Relaxed structures from a DFT study of these cases:
- an O vacancy with 2 N in place of 2 O beside it near the interface of amorphous Al2O3 on amorphous InGa3Zn2O8
- an O vacancy near the interface of amorphous Al2O3 on amorphous InGa3Zn2O8

They can include metastable forms and reference structures, such as a clean host or a free molecule. Learned potentials proposed many of the starting structures, and made any amorphous part.

A periodic cell (Al52Ga30In10O158Zn20), relaxed in r2SCAN:
270
Lattice="11 0 0 0 11 0 0 0 25.3497" pbc="T T T"
O 7.871 9.411 0.229
Ga 8.339 3.954 0.288
O 0.306 9.956 0.281
In 2.536 3.932 0.434
Zn 7.54 0.346 0.635
Zn 3.657 0.697 0.692
O 5.63 7.241 0.771
Ga 5.549 5.27 0.945
Ga 9.596 9.127 0.923
Ga 3.458 7.386 0.985
O 3.695 5.51 1.143
O 8.971 5.502 1.148
O 5.863 3.222 1.199
O 1.531 7.769 1.188
In 0.004 6.237 1.257
O 8.992 2.853 1.632
O 3.035 2.319 1.672
Zn 10.932 2.916 1.695
O 3.305 10.131 1.733
O 0.392 1.041 1.772
Zn 1.456 9.722 1.908
O 6.282 0.37 2.141
O 9.001 10.584 2.129
O 0.81 4.499 2.307
O 9.866 7.821 2.318
Ga 6.037 2.105 2.611
O 6.005 5.515 2.793
Zn 8.312 6.398 2.79
O 3.925 7.841 2.777
Ga 10.304 0.406 3.143
O 7.272 7.998 3.126
Zn 8.693 3.629 3.338
Ga 5.622 7.299 3.304
Ga 2.817 2.019 3.445
In 7.289 10.026 3.425
Ga 3.849 9.877 3.46
O 0.377 9.851 3.598
O 0.949 6.742 3.85
O 4.644 2.544 3.856
Zn 4.771 4.584 3.902
O 7.254 2.418 3.972
Ga 10.702 8.092 3.955
O 2.845 0.356 4.133
Ga 1.265 4.836 4.067
O 9.974 1.859 4.282
O 8.695 5.221 4.326
Zn 2.795 7.156 4.32
O 5.428 9.796 4.385
O 1.739 2.964 4.55
O 3.1 5.226 4.67
O 8.614 10.664 4.943
O 2.962 8.93 5.04
O 5.157 7.229 5.144
Zn 1.599 10.346 5.142
Ga 8.284 1.493 5.249
Ga 5.476 2.441 5.561
O 5.873 4.258 5.626
O 9.981 7.963 5.606
Zn 10.666 2.922 5.846
O 0.491 4.702 5.798
Ga 4.651 8.862 5.969
O 6.637 1.162 6.191
In 7.766 4.985 6.238
Zn 4.756 5.878 6.396
O 8.74 2.849 6.518
In 2.409 3.847 6.508
Zn 10.686 6.302 6.592
O 4.009 2.419 6.706
In 9.032 9.506 6.671
O 0.489 10.264 6.666
O 4.52 10.446 6.994
O 6.998 9.113 7.195
O 0.906 2.447 7.406
O 1.304 7.026 7.415
O 9.145 5.716 7.528
Ga 6.295 10.794 7.45
Zn 1.418 0.564 7.736
O 3.6 5.078 7.724
O 6.255 6.008 7.657
Ga 0.785 8.704 7.736
O 4.165 8.03 7.777
O 8.711 0.192 8.086
Ga 4.366 1.883 8.419
O 10.027 8.739 8.404
In 7.963 2.204 8.484
Ga 3.791 9.766 8.644
O 6.05 1.162 8.747
Zn 2.812 6.679 8.691
O 3.062 0.703 8.849
In 6.099 7.8 8.804
Ga 5.361 4.806 8.916
O 1.956 9.485 8.872
O 7.047 3.98 9.058
Ga 0.295 2.725 9.166
Zn 8.686 5.101 9.3
O 9.584 3.196 9.545
O 0.166 0.851 9.637
O 4.412 3.264 9.629
O 5.422 9.707 9.618
O 1.527 3.936 9.793
Ga 9.501 10.932 9.778
Ga 9.408 7.852 9.884
O 4.759 6.26 9.96
O 7.671 7.298 10.06
Zn 1.801 10.99 10.321
O 9.97 6.198 10.401
Zn 6.207 0.258 10.587
O 8.148 0.982 10.592
O 1.996 6.853 10.585
Ga 2.981 3.286 10.777
O 9.814 9.444 10.9
In 0.647 5.352 11.223
O 2.885 9.771 11.289
O 2.401 1.667 11.441
In 9.127 2.589 11.69
Ga 4.313 6.155 11.747
Ga 2.113 8.233 11.832
Zn 7.718 6.306 11.858
O 0.035 3.48 12.088
O 3.426 4.495 12.092
O 5.297 0.901 12.205
O 8.19 4.398 12.175
Zn 3.568 0.132 12.489
O 5.916 6.223 12.604
Ga 1.041 1.593 12.744
Ga 9.876 9.107 12.737
O 10.275 1.075 12.79
O 3.467 7.449 12.832
O 8.334 8.027 12.867
O 0.583 8.288 12.997
O 0.526 5.668 13.328
O 1.878 0.054 13.476
Ga 6.347 1.192 13.672
O 7.988 2.047 13.655
Zn 4.081 3.818 13.791
Al 0.207 4.043 13.895
Al 7.875 3.981 13.89
O 1.492 2.791 14.019
O 6.026 3.901 14.055
Ga 7.181 8.656 14.155
O 6.733 10.419 14.23
Al 5.921 5.755 14.34
O 9.689 10.031 14.291
Al 0.598 7.059 14.365
Ga 9.521 0.987 14.577
O 9.581 3.856 14.581
Al 3.696 7.474 14.624
O 7.69 5.675 14.678
O 4.16 5.689 14.817
O 5.742 7.608 14.879
O 3.253 9.232 15.059
Al 1.934 10.477 15.107
O 2.083 6.826 15.25
O 5.674 1.421 15.419
O 10.218 7.372 15.425
O 3.365 3.385 15.615
Al 1.583 2.504 15.824
O 0.898 4.306 15.813
Al 2.635 5.142 15.818
Al 9.857 9.13 15.846
O 10.689 1.913 15.904
Al 8.609 6.558 15.94
O 8.067 8.395 15.879
O 8.446 0.333 16.029
O 0.591 9.737 16.048
Al 6.626 10.992 16.043
O 2.353 0.904 16.051
Al 4.87 2.724 16.398
Al 9.928 3.594 16.378
O 5.617 9.668 16.497
Al 3.967 9.325 16.676
Al 6.207 7.971 16.789
O 8.241 2.926 16.918
O 9.157 5.179 16.943
O 5.76 4.03 16.999
O 7.057 6.394 17.137
O 4.26 7.633 17.084
Al 7.353 4.474 17.373
Al 8.291 1.306 17.509
O 2.684 5.325 17.574
O 2.904 10.141 17.697
O 4.348 1.788 17.813
O 1.695 2.585 17.784
Al 1.124 9.632 17.786
O 6.839 0.382 17.896
Al 2.716 0.958 17.93
Al 2.985 6.973 18.149
O 10.494 3.509 18.204
O 1.507 7.955 18.178
O 10.304 9.173 18.224
Al 1.343 4.363 18.355
O 6.848 8.505 18.407
O 1.001 0.26 18.591
Al 0.086 1.869 18.586
O 9.521 0.93 18.666
O 0.285 5.752 18.652
Al 9.6 5.079 18.922
Al 7.414 6.881 18.908
Al 10.88 7.461 18.967
O 7.691 4.776 19.122
O 9.147 6.905 19.05
Al 6.478 10.118 19.21
Al 9.555 10.302 19.421
Al 4.924 1.733 19.473
O 4.86 9.397 19.706
O 3.571 6.844 19.791
O 3.321 0.892 19.87
O 6.081 6.456 20.018
O 2.068 4.268 20.077
O 5.958 2.989 20.233
O 8.018 10.011 20.172
O 5.96 0.582 20.341
O 0.618 1.964 20.291
Al 1.125 0.215 20.495
Al 6.287 4.745 20.494
Al 5.069 7.844 20.622
O 2.087 9.681 20.56
O 9.918 4.763 20.676
O 0.244 7.527 20.71
Al 3.753 10.304 20.739
Al 3.062 5.55 20.846
O 10.525 10.453 20.84
Al 1.47 3.085 21.269
Al 6.728 1.755 21.525
O 4.486 4.716 21.461
Al 0.142 5.862 21.546
Al 1.773 8.167 21.555
O 6.377 8.469 21.702
O 8.385 2.444 21.946
O 1.902 6.306 21.939
O 3.695 8.316 21.862
Al 7.664 9.59 21.867
O 7.289 4.97 22.033
Al 8.957 4.307 22.097
O 1.18 0.427 22.292
O 2.838 2.518 22.29
O 0.56 4.039 22.406
O 4.05 10.969 22.451
Al 10.72 10.261 22.622
O 7.065 0.143 22.671
Al 4.28 3.472 22.691
O 9.175 9.127 22.741
O 9.87 6.023 22.825
O 5.747 2.498 22.855
Al 2.64 0.887 23.052
O 0.89 8.873 23.051
Al 6.653 5.849 23.437
O 5.072 6.455 23.506
Al 4.308 7.99 23.468
Al 5.49 10.845 23.513
Al 8.83 1.823 23.562
Al 9.333 7.526 23.552
O 10.114 0.624 23.902
O 9.366 3.656 23.936
Al 0.138 4.041 24.074
O 7.675 7.156 24.073
O 5.464 9.201 24.175
O 4.156 3.543 24.455
O 2.973 8.082 24.628
O 2.219 0.617 24.709
Al 5.798 2.627 24.757
O 6.729 4.643 24.818
Al 1.144 8.442 24.787
O 5.218 0.899 24.903
O 7.62 1.972 24.857
O 0.992 5.244 25.002
O 10.352 7.757 24.995
O 0.625 2.674 25.102
Al 6.656 8.237 25.079
Al 0.517 0.812 25.252
